Relaxed crystal structures

MgGa2 (P63/mmc), relaxed in r2SCAN:
{"group": "P6_3/mmc", "cell": {"a": 4.282, "c": 6.938}, "sites": [["Mg", "2b", 0, 0, 0.25], ["Ga", "4f", "1/3", "2/3", 0.4467]]}

Mg2Zr (I4/mmm), relaxed in r2SCAN:
{"group": "I4/mmm", "cell": {"a": 3.185, "c": 13.205}, "sites": [["Zr", "2a", 0, 0, 0], ["Mg", "4e", 0, 0, 0.332]]}

Mg2Zr (P4/nmm), relaxed in r2SCAN:
{"group": "P4/nmm", "origin": 2, "cell": {"a": 3.191, "c": 13.254}, "sites": [["Zr", "2c", 0.25, 0.25, 0.0843], ["Mg", "2c", 0.25, 0.25, 0.7413], ["Mg", "2c", 0.25, 0.25, 0.42]]}

La2Mg (I4/mmm), relaxed in r2SCAN:
{"group": "I4/mmm", "cell": {"a": 3.983, "c": 12.829}, "sites": [["Mg", "2a", 0, 0, 0], ["La", "4e", 0, 0, 0.3467]]}

La2Mg (I4/mmm), relaxed in PBEsol:
{"group": "I4/mmm", "cell": {"a": 3.913, "c": 12.273}, "sites": [["Mg", "2a", 0, 0, 0], ["La", "4e", 0, 0, 0.3432]]}

Mg2Hf (I4/mmm), relaxed in r2SCAN:
{"group": "I4/mmm", "cell": {"a": 3.141, "c": 13.18}, "sites": [["Hf", "2a", 0, 0, 0], ["Mg", "4e", 0, 0, 0.3341]]}

MgIn2 (I4/mmm), relaxed in r2SCAN:
{"group": "I4/mmm", "cell": {"a": 3.297, "c": 13.192}, "sites": [["Mg", "2a", 0, 0, 0], ["In", "4e", 0, 0, 0.3388]]}

Sc2Mg (I4/mmm), relaxed in r2SCAN:
{"group": "I4/mmm", "cell": {"a": 3.317, "c": 13.142}, "sites": [["Mg", "2a", 0, 0, 0], ["Sc", "4e", 0, 0, 0.3334]]}

Mg2Zr (P-3m1), relaxed in r2SCAN:
{"group": "P-3m1", "cell": {"a": 3.101, "c": 8.076}, "sites": [["Zr", "1a", 0, 0, 0], ["Mg", "2d", "1/3", "2/3", 0.3352]]}

La2Mg (P-3m1), relaxed in r2SCAN:
{"group": "P-3m1", "cell": {"a": 5.578, "c": 3.56}, "sites": [["Mg", "1a", 0, 0, 0], ["La", "2d", "1/3", "2/3", 0.3302]]}

MgAl2 (I4/mmm), relaxed in r2SCAN:
{"group": "I4/mmm", "cell": {"a": 2.925, "c": 12.532}, "sites": [["Mg", "2a", 0, 0, 0], ["Al", "4e", 0, 0, 0.3266]]}

MgAl2 (Immm), relaxed in r2SCAN:
{"group": "Immm", "cell": {"a": 2.969, "b": 8.946, "c": 4.064}, "sites": [["Mg", "2a", 0, 0, 0], ["Al", "4g", 0, 0.3259, 0]]}
